Relaxed structures: amorphous SiO2/HfO2 with an oxide layer of 50% Ac and 50% Pm

Each slab has the added oxide between SiO2 below and HfO2 above. Learned potentials melted, quenched and relaxed it. DFT then relaxed only its middle, for up to 12 steps.

A slab (Ac4Hf24O108Pm4Si24), relaxed in r2SCAN:
164
Lattice="10.5 0 0 0 10.5 0 0 0 30" pbc="T T F"
O 0.8 4.905 5.391
O 2.121 7.28 5.375
O 0.813 2.128 5.736
O 10.127 7.461 5.746
O 3.674 9.359 5.68
O 4.831 1.484 5.784
O 3.021 3.514 5.852
Si 0.868 6.426 5.959
O 6.137 9.443 6.015
Si 1.425 3.586 6.139
O 0.05 10.174 6.149
Si 3.241 7.932 6.347
Si 4.831 10.38 6.258
Si 4.372 2.923 6.54
O 5.405 4.219 6.525
O 4.287 6.705 6.531
Si 9.913 8.779 6.699
O 6.742 6.724 6.768
Si 0.687 0.964 6.886
O 8.355 8.876 6.929
Si 6.857 8.357 7.011
Si 5.452 5.758 7.138
O 2.126 0.716 7.629
O 1.055 6.288 7.577
O 1.073 3.748 7.715
O 2.691 8.242 7.864
O 4.603 10.493 7.851
O 10.264 1.556 8.11
O 4.023 2.496 8.083
O 0.096 8.623 8.162
Si 3.498 0.993 8.481
Si 1.317 7.613 8.467
O 6.269 8.581 8.497
O 5.309 5.519 8.745
Si 0.381 2.865 8.869
O 9.576 3.659 9.496
O 3.21 0.597 9.974
O 1.53 7.392 10.023
Si 6.311 9.221 9.986
O 6.598 0.358 10.194
O 1.353 2.67 10.181
Si 5.352 4.705 10.161
O 5.702 3.063 10.426
O 8.826 6.035 10.473
O 4.848 9.027 10.641
O 3.859 5.002 10.676
O 7.365 8.264 10.815
Si 9.334 4.536 10.852
O 6.312 5.683 11.003
Si 5.994 1.579 11.173
Si 3.807 10.158 11.155
Si 7.555 6.666 11.284
Si 1.718 7.887 11.547
O 0.277 4.582 11.603
Si 1.224 3.269 11.716
O 2.567 9.294 11.7
O 4.674 0.862 11.905
O 8.251 3.91 11.871
Si 3.393 5.263 12.195
O 2.555 6.657 12.284
O 0.389 8.066 12.347
O 6.978 1.805 12.433
O 2.588 3.823 12.431
O 0.622 2.172 12.711
O 7.785 6.735 12.857
Si 7.695 3.1 13.191
O 4.505 5.308 13.327
Ac 8.965 8.927 13.396
O 2.473 1.228 14.142
Si 0.793 1.571 14.23
O 8.872 2.718 14.179
O 6.569 3.834 14.152
O 3.936 9.237 14.221
O 10.397 0.265 14.419
Pm 4.16 3.181 14.522
Pm 6.262 6.334 14.62
Ac 2.161 7.311 14.898
O 7.12 8.413 14.884
Si 3.255 10.486 14.959
O 2.516 4.798 15.056
O 10.314 7.97 15.114
O 0.705 2.519 15.575
O 4.457 0.809 15.731
O 2.209 9.872 16.012
O 4.353 7.028 16.174
Ac 8.68 3.718 16.337
Pm 5.813 9.437 16.251
Hf 1.808 3.925 16.65
O 7.307 5.744 16.56
O 3.704 3.147 16.701
Ac 10.393 9.605 16.657
O 7.573 0.515 16.772
O 0.196 5.144 16.798
O 1.785 7.474 17.576
Pm 3.701 1.343 18.105
Hf 3.866 6.673 18.058
O 5.823 7.928 18.157
O 9.146 7.686 18.265
O 1.55 2.625 18.384
O 2.365 5.141 18.408
Hf 0.308 6.379 18.474
Hf 7.276 6.44 18.482
O 5.553 10.446 18.514
Hf 7.38 0.96 18.649
O 8.941 5.165 18.612
O 5.425 5.413 18.645
O 1.777 10.477 18.652
O 9.044 2.421 18.766
O 9.254 10.38 18.805
O 6.328 2.64 18.889
Hf 0.267 1.286 19.307
O 3.723 7.944 19.635
O 3.788 2.708 19.921
O 0.466 7.88 20.034
Hf 5.558 9.056 20.002
Hf 2.159 3.877 20.09
Hf 9.184 3.949 20.148
Hf 5.414 3.99 20.081
Hf 9.1 8.834 20.116
Hf 2.123 9.139 20.128
O 7.341 7.782 20.187
O 0.352 5.191 20.348
O 7.292 10.362 20.504
O 7.318 4.849 20.561
O 3.837 10.258 20.619
O 0.368 2.683 20.661
O 3.739 5.129 20.664
O 0.347 10.34 20.722
O 2.071 3.92 22.233
O 5.568 3.922 22.235
O 9.07 3.917 22.237
O 2.07 9.168 22.249
O 5.569 9.17 22.249
O 9.069 9.166 22.247
O 2.071 1.194 22.436
O 5.573 1.195 22.438
O 9.071 1.189 22.441
O 2.07 6.447 22.434
O 5.576 6.446 22.439
O 9.073 6.444 22.434
Hf 0.322 0.08 22.732
Hf 3.821 0.082 22.732
Hf 7.32 0.08 22.734
Hf 0.321 5.332 22.719
Hf 3.821 5.335 22.719
Hf 7.323 5.332 22.722
Hf 2.072 2.671 23.818
Hf 5.572 2.67 23.819
Hf 9.072 2.666 23.821
Hf 2.072 7.913 23.828
Hf 5.573 7.915 23.83
Hf 9.073 7.913 23.828
O 3.822 1.523 24.249
O 0.324 3.961 24.189
O 3.818 3.962 24.19
O 7.317 3.959 24.192
O 0.321 6.766 24.25
O 3.821 6.768 24.248
O 0.322 9.208 24.204
O 3.82 9.208 24.204
O 7.317 9.207 24.205
O 0.322 1.522 24.251
O 7.322 1.521 24.254
O 7.327 6.766 24.252

A slab (Ac4Hf24O108Pm4Si24), relaxed in r2SCAN:
164
Lattice="10.5 0 0 0 10.5 0 0 0 30" pbc="T T F"
O 8.537 1.519 5.402
O 7.627 9.33 5.438
O 7.318 6.586 5.504
O 9.685 7.836 5.634
O 0.241 3.421 5.744
O 8.149 4.062 5.676
O 1.026 5.926 5.908
O 5.529 4.662 6.048
Si 7.677 0.293 6.132
Si 9.214 2.897 6.061
Si 8.112 7.9 6.068
Si 7.079 5.138 6.238
O 2.837 4.144 6.296
Si 1.261 4.443 6.545
Si 0.442 7.311 6.486
O 6.146 0.677 6.566
O 1.574 8.473 6.752
Si 4.309 4.074 6.974
O 4.557 2.524 7.287
O 8.451 0.153 7.55
O 9.367 2.627 7.659
O 7.882 7.853 7.689
O 7.405 5.312 7.83
Si 5.653 1.527 7.885
O 10.353 6.924 7.937
O 3.285 7.091 8.05
Si 2.449 8.462 8.136
O 0.984 4.418 8.165
Si 8.473 1.536 8.419
O 4.376 4.827 8.409
O 7.002 2.208 8.488
O 3.362 9.729 8.484
Si 7.291 6.694 8.678
O 5.745 7.101 8.826
Si 0.232 5.634 8.974
Si 4.351 6.326 8.985
O 5.229 0.67 9.184
O 1.858 8.303 9.722
Si 3.894 0.009 9.781
O 8.895 1.152 9.918
O 9.713 4.681 9.918
O 7.927 6.704 10.131
O 2.94 1.191 10.293
O 1.198 5.852 10.308
O 3.879 6.651 10.52
O 1.394 3.202 10.824
O 7.759 9.321 10.761
Si 2.997 8.018 10.9
O 4.041 9.317 10.875
Si 0.489 4.509 11.023
Si 8.281 0.308 11.151
Si 7.895 7.818 11.378
Si 2.53 2.231 11.466
O 7.061 1.139 11.874
O 3.84 3.137 11.876
O 9.273 7.474 12.08
O 9.501 0.202 12.2
O 6.671 7.335 12.32
O 10.487 4.715 12.513
O 2.656 7.853 12.466
Ac 7.981 4.876 12.716
O 2.032 1.501 12.776
O 5.528 4.856 12.959
Si 4.192 4.007 13.189
Si 6.76 1.102 13.489
Pm 4.819 7.013 13.517
O 3.019 5.122 13.579
Ac 0.496 7.001 13.559
Si 9.339 0.031 13.813
O 5.282 0.485 13.843
O 7.027 2.559 14.117
O 7.743 10.403 14.081
O 10.364 9.373 14.269
O 9.907 1.389 14.511
O 8.785 6.021 14.495
Pm 1.586 0.458 14.596
O 4.15 3.191 14.634
O 5.037 8.678 15.214
Hf 2.362 4.047 15.323
Si 4.943 10.296 15.284
O 1.079 5.541 15.559
O 5.598 5.951 15.697
O 3.459 0.175 15.795
O 1.331 2.476 15.818
Ac 6.207 3.411 16.333
O 5.849 0.542 16.443
Hf 9.841 2.152 16.476
O 8.67 3.771 16.632
Pm 8.727 6.543 16.62
O 8.561 0.72 16.694
O 0.334 7.886 16.799
O 3.14 7.354 16.9
O 0.874 0.119 17.044
Hf 5.096 7.316 17.015
O 7.124 8.214 16.989
O 2.932 4.5 17.143
Hf 1.521 6.248 17.394
Hf 7.281 10.088 17.544
Si 0.43 9.225 17.737
O 10.223 5.49 18.103
Ac 3.255 0.575 18.17
O 5.033 9.229 18.368
O 9.405 9.282 18.378
O 10.164 2.483 18.476
O 4.756 2.702 18.479
O 7.539 5.685 18.458
O 7.355 2.575 18.634
O 4.961 5.87 18.627
Hf 8.81 4.141 18.905
O 1.548 8.973 18.933
Hf 3.492 4.283 19.094
O 2.187 5.811 19.354
O 2.3 2.635 19.594
O 7.285 10.398 19.59
Hf 6.068 2.547 20.105
Hf 6.346 5.957 20.121
Hf 0.472 2.3 20.264
O 7.23 7.889 20.306
Hf 5.653 9.279 20.255
Hf 8.924 9.259 20.299
O 7.313 4.221 20.502
O 4.877 0.676 20.637
O 9.994 3.933 20.678
O 4.776 4.172 20.705
Pm 1.914 7.533 20.69
O 9.97 0.538 20.759
O 4.536 7.65 20.783
O 10.092 7.76 20.808
O 0.826 2.383 22.41
O 6.074 2.388 22.389
O 0.825 5.887 22.412
O 6.072 5.892 22.391
O 0.826 9.389 22.411
O 6.071 9.398 22.387
O 3.545 2.39 22.593
O 8.799 2.384 22.597
O 3.542 5.891 22.589
O 8.799 5.888 22.6
O 3.542 9.391 22.591
O 8.799 9.387 22.595
Hf 4.662 0.641 22.872
Hf 9.917 0.636 22.892
Hf 4.66 4.141 22.872
Hf 9.914 4.136 22.894
Hf 4.66 7.642 22.87
Hf 9.915 7.639 22.894
Hf 2.081 2.387 23.991
Hf 7.322 2.386 23.978
Hf 2.081 5.888 23.992
Hf 7.322 5.889 23.979
Hf 2.081 9.389 23.992
Hf 7.322 9.389 23.976
O 6.03 0.645 24.348
O 6.029 4.143 24.346
O 6.029 7.648 24.341
O 0.786 0.64 24.369
O 3.23 0.637 24.409
O 8.472 0.635 24.41
O 0.784 4.138 24.369
O 3.228 4.14 24.407
O 8.468 4.136 24.41
O 0.785 7.64 24.369
O 3.229 7.638 24.408
O 8.469 7.639 24.412

A slab (Ac4Hf24O108Pm4Si24), relaxed in r2SCAN:
164
Lattice="10.5 0 0 0 10.5 0 0 0 30" pbc="T T F"
O 0.289 7.352 5.473
O 8.168 8.371 5.471
O 7.539 0.433 5.631
O 5.524 9.154 5.603
O 8.546 5.795 5.681
O 2.95 8.216 5.678
O 7.878 3.098 6.007
Si 9.219 7.242 6.005
Si 7.068 9.426 6.073
O 3.415 0.221 6.333
Si 4.06 9.236 6.332
O 9.895 1.526 6.4
O 10.325 4.081 6.378
Si 1.636 7.568 6.399
Si 8.265 1.59 6.508
O 1.94 2.366 6.526
Si 8.732 4.411 6.499
Si 0.412 2.685 6.943
O 2.099 6.208 7.172
Si 2.875 1.327 7.377
O 9.375 7.399 7.623
O 1.203 8.597 7.589
O 7.112 9.356 7.705
O 4.313 8.902 7.883
O 4.19 2.051 8.023
O 8.316 4.594 8.043
O 7.849 1.303 8.087
O 9.588 9.929 8.337
Si 10.303 8.498 8.386
O 1.874 0.763 8.567
O 0.317 2.795 8.571
O 5.764 4.244 8.572
O 3.12 4.274 8.597
Si 2.657 5.803 8.646
Si 8.041 10.284 8.672
Si 4.426 3.384 8.925
O 3.954 6.67 9.102
Si 7.227 4.542 9.195
Si 4.068 8.246 9.336
Si 0.973 1.699 9.547
O 1.579 6.132 9.807
O 0.08 8.227 9.937
O 7.345 5.941 10.006
O 2.686 8.577 10.138
O 7.651 3.376 10.246
O 5.34 8.569 10.229
O 7.552 9.972 10.204
O 10.296 1.067 10.463
Si 1.444 7.594 10.542
O 2.074 2.284 10.583
O 4.597 3.253 10.562
Si 6.562 9.037 11.143
Si 7.957 6.292 11.472
O 9.548 6.348 11.617
Si 7.693 3.396 11.849
O 7.303 7.744 11.81
O 3.347 0.283 11.961
Si 2.458 1.626 12.007
Si 10.011 1.166 12.069
O 1.311 7.43 12.134
Si 4.798 3.441 12.174
O 8.936 2.445 12.34
O 6.299 2.726 12.431
O 7.629 4.939 12.393
O 5.893 9.898 12.362
O 1.016 1.393 12.743
O 9.406 10.358 12.722
O 3.397 2.726 12.786
Si 0.113 6.512 12.866
O 4.78 4.779 13.038
Si 4.392 10.153 13.106
O 0.695 5.13 13.413
O 3.745 8.992 13.935
O 4.781 0.92 14.068
O 10.031 7.392 14.066
Ac 7.454 0.921 14.222
Pm 2.749 4.806 14.294
Pm 0.38 9.494 14.48
O 9.748 0.932 15.158
O 1.825 2.947 15.416
O 2.494 6.619 15.378
Hf 3.525 1.729 15.466
O 1.948 0.368 15.619
Pm 6.156 5.122 15.601
O 6.854 2.432 16.029
O 7.207 10.053 16.015
O 4.197 3.623 16.212
O 8.166 5.482 16.235
O 5.821 7.217 16.156
Ac 0.23 6.005 16.326
Hf 0.485 1.684 16.394
Ac 3.787 8.483 16.478
O 10.324 8.527 16.541
O 4.339 0.76 16.862
Pm 7.689 8.126 17.137
Hf 6.331 0.966 17.385
O 10.463 3.486 17.363
O 1.921 7.357 17.982
O 0.214 0.577 18.052
O 5.726 5.088 18.12
O 5.918 9.514 18.128
Hf 4.177 3.736 18.314
Ac 8.059 3.775 18.317
O 2.352 4.885 18.338
O 8.045 1.28 18.386
Hf 0.674 8.95 18.398
O 2.526 9.81 18.422
O 9.434 6.128 18.478
O 5.574 2.417 18.658
O 2.594 2.375 19.08
O 9.213 8.938 19.069
Hf 0.931 3.549 19.151
O 7.101 7.528 19.628
Hf 9.258 0.583 19.797
Hf 2.345 6.429 19.771
O 4.368 7.464 19.798
Hf 2.487 0.543 19.898
O 9.903 2.529 19.866
Hf 5.792 5.953 19.977
Hf 5.807 9.124 20.002
Hf 9.21 7.076 20.112
O 0.689 7.639 20.132
O 4.084 4.848 20.312
O 0.801 5.028 20.445
O 7.597 5.084 20.435
O 0.674 10.315 20.433
O 4.18 10.231 20.511
O 7.489 10.167 20.529
O 2.352 1.002 22.11
O 5.849 0.999 22.108
O 9.352 0.997 22.108
O 2.345 6.25 22.104
O 5.851 6.247 22.106
O 9.354 6.247 22.106
O 2.35 3.724 22.299
O 5.852 3.722 22.3
O 9.351 3.719 22.295
O 2.352 8.976 22.301
O 5.851 8.972 22.298
O 9.351 8.971 22.297
Hf 0.6 4.841 22.588
Hf 4.101 4.839 22.587
Hf 7.603 4.838 22.588
Hf 0.602 10.092 22.591
Hf 4.102 10.092 22.592
Hf 7.602 10.089 22.59
Hf 2.351 2.256 23.692
Hf 5.851 2.254 23.691
Hf 9.351 2.255 23.69
Hf 2.35 7.504 23.688
Hf 5.851 7.504 23.688
Hf 9.351 7.503 23.689
O 0.601 0.964 24.064
O 4.102 0.965 24.065
O 7.601 0.963 24.06
O 0.599 3.406 24.117
O 4.1 3.406 24.117
O 7.603 3.405 24.118
O 0.601 6.213 24.062
O 4.097 6.214 24.055
O 7.603 6.213 24.058
O 0.6 8.655 24.118
O 4.101 8.654 24.117
O 7.6 8.654 24.117

A slab (Ac4Hf24O108Pm4Si24), relaxed in r2SCAN:
164
Lattice="10.5 0 0 0 10.5 0 0 0 30" pbc="T T F"
O 8.62 4.161 5.456
O 5.714 4.137 5.648
O 0.747 5.16 5.614
O 2.702 7.331 5.741
O 5.277 7.773 5.928
O 3.892 2.138 6.076
Si 7.195 4.681 6.126
O 7.341 6.293 6.065
Si 10.064 4.243 6.276
Si 2.022 5.938 6.331
O 3.81 9.864 6.253
O 3.202 4.806 6.364
Si 4.367 3.67 6.499
Si 3.845 8.242 6.496
O 0.061 2.708 6.625
O 7.486 8.92 6.714
Si 6.628 7.547 6.782
O 9.301 0.423 6.894
Si 3.911 0.792 7.034
Si 8.727 9.537 7.545
O 9.757 8.275 7.627
Si 9.943 1.676 7.749
O 7.202 4.192 7.664
O 9.688 4.899 7.727
O 1.394 6.51 7.713
O 2.667 0.768 8.045
O 5.21 1.019 8.03
O 4.679 3.568 8.088
O 3.847 7.892 8.1
O 6.277 7.185 8.349
Si 0.535 7.675 8.434
Si 8.517 4.153 8.584
O 8.979 2.593 8.701
O 1.433 8.998 8.678
O 0.371 0.977 8.88
Si 5.148 2.332 9.017
O 8.257 10.079 8.996
Si 1.675 0.043 9.082
Si 4.896 7.31 9.206
O 0.095 6.855 9.744
O 8.027 5.03 9.89
O 4.256 6.076 10.035
O 6.393 2.063 10.071
O 3.883 2.404 10.073
O 10.41 4.061 10.167
O 5.326 8.503 10.228
Si 8.806 10.423 10.506
O 2.351 0.118 10.568
Si 0.262 5.583 10.709
O 9.307 1.446 10.951
O 1.567 2.363 11.08
Si 10.482 2.664 11.089
Si 3.074 1.518 11.172
O 7.568 7.459 11.242
O 9.728 9.361 11.17
O 7.176 10.171 11.244
O 1.787 5.431 11.268
Si 8.026 5.829 11.318
Si 6.161 1.107 11.4
Si 3.276 6.241 11.386
Si 6.369 8.567 11.43
O 4.69 0.467 11.464
O 2.921 7.768 11.517
O 9.601 5.948 11.816
O 7.132 5.163 12.436
O 10.218 3.194 12.574
O 3.915 5.53 12.68
O 3.179 1.744 12.829
O 6.631 1.744 12.781
O 5.719 8.453 12.878
Ac 3.227 9.372 13.112
Pm 9.2 8.547 13.267
Ac 1.975 3.917 13.501
O 0.952 8.371 13.649
Pm 8.89 2.085 14.014
O 9.032 10.452 14.207
Ac 5.988 5.947 14.267
Pm 4.994 1.877 14.451
O 0.77 5.823 14.521
Si 1.297 7.322 14.807
O 7.884 7.444 14.913
O 4.23 3.931 15.031
O 7.112 3.148 15.064
O 0.124 3.167 15.233
O 2.893 7.516 15.218
O 3.666 0.189 15.361
O 0.606 7.735 16.234
Hf 0.198 4.69 16.408
Si 6.803 3.009 16.632
O 2.178 5.275 16.73
O 5.812 1.654 16.753
O 8.966 5.5 16.897
Pm 8.876 7.76 16.9
Hf 3.891 4.227 17.045
O 3.048 2.461 17.147
O 6.06 4.354 17.133
Hf 3.184 0.509 17.265
Hf 2.545 7.322 17.315
O 7.921 2.476 17.69
O 4.16 6.217 17.914
O 1.375 0.193 18.045
O 3.6 8.965 17.966
O 0.302 3.942 18.233
O 7.779 9.759 18.312
Hf 6.691 0.952 18.564
O 1.033 7.16 18.648
O 4.591 0.681 18.909
O 4.239 3.933 19.132
O 8.45 7.139 19.145
Ac 8.196 4.594 19.211
O 5.754 7.647 19.771
Hf 0.901 0.438 19.916
Hf 4.572 5.953 19.892
Hf 4.388 9.157 19.9
O 6.414 2.262 19.975
Hf 0.989 3.547 19.997
O 10.251 2.033 20.098
Hf 7.877 8.73 20.05
O 2.417 2.078 20.151
Hf 4.439 2.409 20.281
O 3.17 7.476 20.311
Hf 1.287 6.899 20.506
O 9.767 9.724 20.51
O 6.253 10.053 20.532
O 6.171 5.038 20.629
O 2.481 5.133 20.584
O 10.207 5.155 20.602
O 2.661 10.035 20.644
O 1.002 3.448 22.219
O 8.009 3.447 22.218
O 4.501 3.453 22.216
O 1.006 8.697 22.226
O 4.505 8.701 22.224
O 8.014 8.696 22.227
O 1.001 0.725 22.422
O 4.503 0.727 22.416
O 8.006 0.723 22.42
O 1.004 5.975 22.419
O 4.505 5.979 22.412
O 8.006 5.976 22.416
Hf 2.755 4.865 22.7
Hf 6.254 4.866 22.699
Hf 9.755 4.862 22.704
Hf 2.752 10.113 22.709
Hf 6.253 10.114 22.708
Hf 9.755 10.111 22.713
Hf 1.002 2.202 23.806
Hf 4.502 2.203 23.8
Hf 8.003 2.2 23.805
Hf 1.005 7.448 23.811
Hf 4.506 7.449 23.806
Hf 8.008 7.447 23.81
O 2.753 1.057 24.231
O 6.251 1.056 24.229
O 9.752 1.054 24.235
O 2.752 3.497 24.175
O 6.251 3.496 24.171
O 9.753 3.496 24.18
O 2.758 6.302 24.228
O 6.255 6.303 24.227
O 9.754 6.301 24.232
O 2.753 8.745 24.183
O 6.256 8.745 24.18
O 9.758 8.743 24.189

A slab (Ac4Hf24O108Pm4Si24), relaxed in r2SCAN:
164
Lattice="10.5 0 0 0 10.5 0 0 0 29" pbc="T T F"
O 6.755 5.609 5.039
O 3.919 6.022 5.03
O 9.316 6.219 5.047
O 10.026 8.776 5.046
O 8.464 3.611 5.214
O 1.366 6.71 5.212
O 8.96 0.891 5.428
Si 8.218 5.173 5.613
Si 10.4 7.28 5.614
O 2.693 2.35 5.726
Si 5.292 5.45 5.713
O 5.055 3.831 5.78
O 0.951 0.298 5.894
Si 9.948 10.167 5.896
Si 8.991 2.382 6.133
Si 2.692 6.386 6.064
O 4.995 1.237 6.421
Si 4.161 2.634 6.398
O 0.071 2.704 6.405
Si 1.38 1.749 6.492
O 3.12 7.67 6.958
O 5.299 9.043 7.032
O 5.401 6.365 7.08
O 2.547 5.173 7.157
O 8.339 5.241 7.232
O 10.437 7.407 7.244
O 9.418 9.768 7.394
Si 5.199 0.071 7.547
O 8.08 2.36 7.487
Si 4.609 7.704 7.615
O 3.86 3.095 7.92
O 1.715 1.569 8.055
Si 9.597 8.398 8.244
O 6.625 0.3 8.254
O 3.906 0.121 8.525
Si 3.162 4.442 8.485
O 8.208 7.57 8.513
Si 8.342 5.941 8.673
Si 7.329 1.671 8.772
O 4.834 7.601 9.205
Si 2.77 1.114 9.268
O 6.186 2.666 9.346
O 4.312 5.152 9.383
O 6.889 5.671 9.414
O 1.9 4.319 9.491
O 0.118 8.491 9.466
O 9.425 5.407 9.727
Si 5.447 6.172 9.925
O 8.197 1.171 10.068
O 3.633 2.246 10.132
O 2.18 0.174 10.415
Si 5.198 2.395 10.642
O 6.982 9.237 10.731
Si 10.416 8.562 11.046
Si 1.586 4.069 11.077
Ac 4.59 9.257 11.138
Si 7.946 10.417 11.104
O 5.517 0.931 11.273
O 0.859 2.69 11.323
Si 9.551 5.663 11.34
O 9.55 9.926 11.27
O 5.441 6.67 11.451
O 9.569 7.297 11.6
O 0.606 5.288 11.669
O 5.538 3.324 11.912
O 2.956 4.308 11.919
O 1.225 8.675 11.956
Pm 0.848 0.723 12.28
O 8.476 5.14 12.384
O 7.781 0.362 12.724
Pm 6.704 6.204 13.345
Pm 5.798 1.748 13.541
Si 3.379 4.355 13.472
O 5.096 9.877 13.491
O 2.582 0.149 13.674
O 7.715 8.225 13.747
O 4.709 5.178 13.915
Ac 0.825 7.254 13.9
Si 8.208 9.72 13.929
O 3.57 2.823 14.109
O 9.834 9.858 14.141
O 2.22 5.213 14.256
O 0.657 1.93 14.393
Si 3.754 9.738 14.377
O 3.242 8.211 14.52
O 7.632 0.072 15.229
Hf 2.396 1.593 15.295
O 6.608 2.902 15.462
O 4.045 0.183 15.707
Pm 9.715 1.084 15.78
Ac 3.737 6.215 15.944
O 6.314 6.421 15.922
O 1.302 6.977 16.225
O 1.242 0.102 16.371
O 2.01 2.962 16.727
Ac 6.245 10.225 17.192
Hf 6.434 3.292 17.304
O 7.634 8.285 17.71
O 4.992 4.894 17.83
Hf 6.5 6.657 17.836
O 4.892 8.117 17.818
O 5.095 1.856 17.858
O 7.923 2.008 17.908
O 10.265 5.015 17.98
O 10.192 8.575 17.967
O 0.088 1.527 18.149
O 7.569 4.81 18.131
Hf 0.836 6.809 18.067
Hf 1.104 3.464 18.337
Hf 1.081 10.069 18.262
O 2.286 5.376 18.49
O 2.108 8.211 18.847
O 2.873 0.083 18.925
Hf 8.753 8.522 19.434
O 7.828 10.301 19.406
Hf 9.047 1.388 19.497
Hf 4.086 1.566 19.538
Hf 3.933 4.851 19.534
Hf 3.93 8.612 19.499
O 2.637 3.056 19.556
Hf 8.944 5.178 19.555
O 7.682 6.786 19.727
O 9.986 3.312 19.98
O 4.728 6.72 20.002
O 10.237 6.761 19.972
O 5.084 10.254 20.013
O 10.344 10.263 19.999
O 5.178 3.298 20.083
O 3.808 1.511 21.668
O 9.059 1.516 21.666
O 3.812 5.012 21.668
O 9.062 5.017 21.667
O 3.814 8.517 21.671
O 9.066 8.509 21.669
O 1.083 1.511 21.861
O 6.333 1.512 21.865
O 1.087 5.012 21.863
O 6.337 5.013 21.862
O 1.092 8.511 21.862
O 6.339 8.51 21.864
Hf 10.469 3.262 22.149
Hf 10.472 10.26 22.148
Hf 5.219 3.263 22.152
Hf 5.223 6.761 22.152
Hf 10.471 6.762 22.152
Hf 5.22 10.26 22.153
Hf 7.804 1.512 23.25
Hf 2.554 1.51 23.25
Hf 2.555 5.009 23.252
Hf 7.806 5.012 23.252
Hf 2.558 8.51 23.253
Hf 7.808 8.511 23.252
O 3.846 3.261 23.62
O 9.096 3.264 23.618
O 3.849 6.759 23.621
O 9.1 6.761 23.624
O 3.849 10.262 23.626
O 9.098 10.264 23.616
O 1.405 3.259 23.678
O 6.656 3.263 23.679
O 1.408 6.762 23.682
O 6.659 6.761 23.681
O 1.407 10.259 23.677
O 6.658 10.26 23.679

A slab (Ac4Hf24O108Pm4Si24), relaxed in r2SCAN:
164
Lattice="10.5 0 0 0 10.5 0 0 0 30" pbc="T T F"
O 9.346 1.275 5.442
O 10.116 6.56 5.427
O 10.09 9.16 5.358
O 9.196 4.045 5.574
O 2.081 8.043 5.667
Si 0.441 7.893 5.939
O 7.469 5.895 6.108
Si 9.2 10.285 6.134
Si 9.087 5.543 6.219
O 7.614 9.796 6.23
O 4.703 9.292 6.258
O 5.853 1.203 6.424
Si 9.341 2.633 6.363
O 4.55 5.86 6.415
Si 3.198 8.731 6.74
Si 6.062 10.117 6.769
O 5.995 3.833 6.885
Si 6.083 5.442 6.881
O 8.076 2.392 7.343
O 0.166 2.857 7.265
O 2.293 9.936 7.334
Si 6.465 2.39 7.367
O 10.027 10.475 7.539
Si 3.392 6.002 7.616
O 0.282 7.858 7.581
O 1.754 5.787 7.682
O 9.614 5.577 7.796
O 3.493 7.612 7.892
Si 1.002 10.329 8.233
O 6.267 6.156 8.324
Si 0.398 6.431 8.391
O 6.15 9.936 8.386
O 3.85 4.76 8.585
O 1.461 1.271 8.815
Si 0.568 2.601 8.807
O 6.029 2.026 8.885
O 8.485 7.844 9.132
Si 6.399 0.541 9.549
O 1.519 3.789 9.454
Si 7.225 6.828 9.511
O 0.492 9.401 9.525
O 9.702 2.589 9.584
O 7.956 0.614 9.946
O 0.25 6.837 9.92
Si 2.913 4.497 10.013
Si 9.821 8.22 10.045
O 7.945 5.604 10.36
O 6.305 7.728 10.475
Si 8.826 1.78 10.677
O 2.792 5.962 10.789
O 5.579 10.377 10.77
O 7.737 2.915 11.129
O 3.401 3.465 11.176
O 3.935 8.396 11.246
Si 7.484 4.467 11.443
Si 5.512 8.846 11.377
O 9.492 8.572 11.541
Ac 1.384 10.448 11.621
O 9.827 1.159 11.706
O 6 4.839 11.834
Si 3.013 7.194 11.909
O 3.42 1.044 12.378
O 1.685 8.021 12.378
Si 3.126 2.597 12.556
O 8.466 4.692 12.813
O 1.495 2.691 12.946
O 6.117 8.803 12.86
O 3.714 6.713 13.293
Ac 8.435 7.338 13.427
O 3.955 3.17 13.821
Pm 5.206 5.1 13.812
O 0.575 0.296 13.873
Si 0.649 1.917 14.11
Si 8.384 3.659 14.123
O 9.585 2.523 14.181
O 6.924 3.008 14.259
O 6.523 6.704 14.63
Pm 1.502 8.613 14.685
Pm 5.103 1.573 15.117
Pm 5.245 8.504 15.085
O 10.007 7.772 15.192
O 8.657 4.693 15.358
O 3.438 10.358 15.482
O 6.596 10.405 15.508
O 1.275 2.022 15.596
Ac 8.913 0.655 16.087
O 2.896 7.762 16.255
O 0.572 9.967 16.429
Hf 2.175 0.658 16.789
Si 8.608 4.193 16.926
O 3.792 2.216 16.951
O 9.813 3.127 17.096
O 7.224 3.263 17.12
O 5.507 7.647 17.221
Ac 10.433 7.773 17.754
O 8.769 5.512 17.883
Hf 3.541 8.115 18.097
O 9.505 0.885 18.367
O 8.351 9.017 18.45
O 2.155 9.608 18.382
Hf 3.362 3.184 18.622
O 5.044 4.396 18.561
O 5.027 9.693 18.571
O 1.539 4.15 18.655
O 1.872 1.614 18.786
Hf 6.532 8.188 18.825
O 2.13 6.888 18.881
Hf 10.454 2.695 19.027
Hf 6.598 2.957 19.021
O 8.549 3.395 19.37
O 7.045 1.148 19.698
O 4.651 2.041 19.676
O 4.651 7.338 19.698
O 7.052 6.52 19.856
O 10.214 6.54 19.942
Hf 8.773 10.496 20.006
Hf 8.671 5.304 20.07
Hf 1.517 0.023 20.164
Hf 5.203 0.198 20.235
Hf 1.473 5.515 20.16
Hf 5.164 5.55 20.235
O 10.453 9.294 20.517
O 10.412 1.338 20.562
O 3.35 4.487 20.596
O 6.829 9.357 20.649
O 10.47 4.128 20.684
O 6.691 4.161 20.689
O 3.363 9.831 20.742
O 1.621 0.142 22.316
O 5.132 0.136 22.321
O 8.632 0.141 22.318
O 1.616 5.389 22.313
O 5.131 5.386 22.315
O 8.62 5.392 22.316
O 1.621 2.866 22.507
O 5.124 2.86 22.505
O 8.621 2.865 22.509
O 1.626 8.116 22.503
O 5.129 8.113 22.508
O 8.627 8.114 22.513
Hf 3.373 3.979 22.794
Hf 6.873 3.983 22.799
Hf 10.37 3.984 22.797
Hf 3.377 9.232 22.8
Hf 6.88 9.232 22.802
Hf 10.377 9.236 22.8
Hf 1.622 1.399 23.898
Hf 5.125 1.398 23.9
Hf 8.624 1.398 23.899
Hf 1.623 6.649 23.893
Hf 5.126 6.646 23.897
Hf 8.626 6.646 23.901
O 3.374 0.107 24.267
O 6.881 0.108 24.271
O 10.377 0.108 24.274
O 3.373 2.548 24.325
O 6.87 2.549 24.328
O 10.372 2.55 24.326
O 3.373 5.356 24.259
O 6.875 5.356 24.273
O 10.371 5.358 24.269
O 3.374 7.796 24.325
O 6.874 7.798 24.33
O 10.38 7.799 24.326
